Relaxed structures from a DFT study of Cu on Ti's site in TiO2 (P42/mnm)

They can include metastable forms, forms that only their symmetry keeps from distorting, and reference structures, such as a clean host or a free molecule. Many lattices were held, and may come from another functional. Learned potentials proposed many of the starting structures, and made any amorphous part.

A supercell with the defect (1 Cu, 96 O and 47 Ti atoms, charge +2, net moment 5 μB), relaxed in HSE06:
144
Lattice="0 9.1924 8.8595 9.1924 0 -8.8595 0 9.1924 -8.8595" pbc="T T T"
O 7.825 7.793 -14.771
Ti 9.056 9.281 -14.67
Ti 6.963 6.863 -13.31
O 5.486 8.302 -13.286
O 8.278 10.108 -13.249
Ti 9.182 4.542 -11.805
O 7.785 7.786 -11.81
Ti 4.555 9.135 -11.827
O 5.992 10.609 -11.806
O 7.778 12.393 -11.803
Ti 9.166 13.746 -11.82
Ti 6.899 6.955 -10.377
Ti 6.867 11.488 -10.362
O 8.297 5.488 -10.334
O 5.489 8.292 -10.335
O 3.702 10.088 -10.328
O 8.299 10.089 -10.333
O 5.481 12.905 -10.335
O 8.298 14.685 -10.333
O 7.791 3.183 -8.871
O 5.995 5.985 -8.852
O 3.186 7.785 -8.853
O 7.789 7.79 -8.862
Ti 9.166 9.185 -8.904
Ti 4.594 9.252 -8.862
O 5.999 10.604 -8.858
O 3.183 12.378 -8.853
O 7.786 12.39 -8.855
Ti 4.563 13.714 -8.88
Ti 9.175 13.841 -8.855
O 7.809 16.991 -8.861
Cu 9.172 0.012 -8.832
Ti 4.686 4.555 -8.806
O 1.388 10.567 -8.849
Ti 6.98 2.286 -7.41
O 5.496 3.696 -7.371
O 3.727 5.466 -7.374
O 8.296 5.492 -7.386
Ti 2.443 6.812 -7.394
Ti 6.891 6.867 -7.406
O 0.905 8.283 -7.377
O 5.492 8.292 -7.379
O 3.707 10.086 -7.381
O 8.294 10.09 -7.402
Ti 2.217 11.435 -7.407
Ti 6.929 11.536 -7.407
O 5.485 12.895 -7.385
O 8.302 14.678 -7.38
Ti 6.827 16.066 -7.399
O 8.286 0.906 -7.341
Ti 4.565 13.762 -5.954
O 5.994 1.409 -5.891
O 3.201 3.189 -5.881
O 7.783 3.196 -5.897
Ti 4.581 4.557 -5.85
O 1.398 6.016 -5.92
O 6.014 6 -5.887
O 3.177 7.794 -5.921
O 7.795 7.79 -5.91
Ti 4.633 9.174 -5.926
O 1.399 10.557 -5.92
O 5.998 10.6 -5.903
O 3.19 12.384 -5.901
O 7.784 12.385 -5.909
O 6.003 15.198 -5.905
Ti 2.35 2.312 -4.451
Ti 2.209 6.913 -4.456
Ti 6.933 6.879 -4.487
O 8.293 10.095 -4.471
Ti 6.81 2.312 -4.435
O 5.485 3.712 -4.411
O 3.705 5.492 -4.434
O 8.302 5.506 -4.415
O 0.879 8.314 -4.419
O 5.501 8.298 -4.426
O 3.704 10.087 -4.428
Ti 2.38 11.46 -4.445
Ti 6.833 11.468 -4.443
O 0.886 12.891 -4.429
O 5.49 12.898 -4.428
O 3.7 14.689 -4.431
O 8.296 14.679 -4.426
Ti 9.191 9.204 -3.161
O 3.166 3.171 -2.952
O 1.404 6.005 -2.957
O 6.005 6.017 -2.951
O 3.188 7.787 -2.955
O 3.2 12.389 -2.964
Ti 4.619 13.852 -3.025
O 5.999 15.188 -2.957
Ti 4.639 4.727 -2.941
O 7.838 7.84 -2.896
Ti 4.576 9.114 -2.949
Ti 0.087 9.239 -2.919
O 1.407 10.598 -2.95
O 6.02 10.591 -2.944
O 7.797 12.368 -2.937
O 1.398 15.211 -2.938
O 3.174 16.987 -2.929
Ti 2.304 2.308 -1.512
O 0.896 3.704 -1.473
O 3.699 5.494 -1.47
Ti 2.291 6.864 -1.488
O 0.896 8.301 -1.474
O 5.49 8.298 -1.477
O 3.71 10.092 -1.477
O 8.283 10.099 -1.464
Ti 2.324 11.573 -1.485
Ti 6.778 11.591 -1.489
O 0.906 12.902 -1.477
O 5.477 12.906 -1.483
O 3.718 14.664 -1.475
Ti 2.415 15.955 -1.476
O 0.896 17.487 -1.455
Ti 6.937 6.942 -1.445
Ti 0.002 4.664 -0.012
O 1.409 6.002 -0.004
O 6.01 6.015 0.005
O 3.195 7.788 -0.001
Ti 4.577 9.249 -0.016
O 1.404 10.599 -0.002
O 6.011 10.597 -0.009
O 3.201 12.388 0.002
O 1.406 15.203 0.009
Ti 2.261 11.445 1.434
O 0.89 3.695 1.485
O 3.704 5.487 1.477
Ti 2.369 6.926 1.468
O 0.896 8.298 1.457
O 5.494 8.304 1.487
O 3.703 10.093 1.475
O 0.903 12.896 1.482
Ti 0.02 9.202 2.832
O 1.399 10.591 2.944
Ti 0.009 13.749 2.938
Ti 0.023 4.548 2.956
O 1.407 5.999 2.958
O 3.189 7.784 2.954
Ti 4.631 9.179 2.955
Ti 2.248 6.845 4.406
O 0.899 8.296 4.39
O 3.682 10.078 4.44
O 0.89 12.881 4.432
O 1.354 10.55 5.972
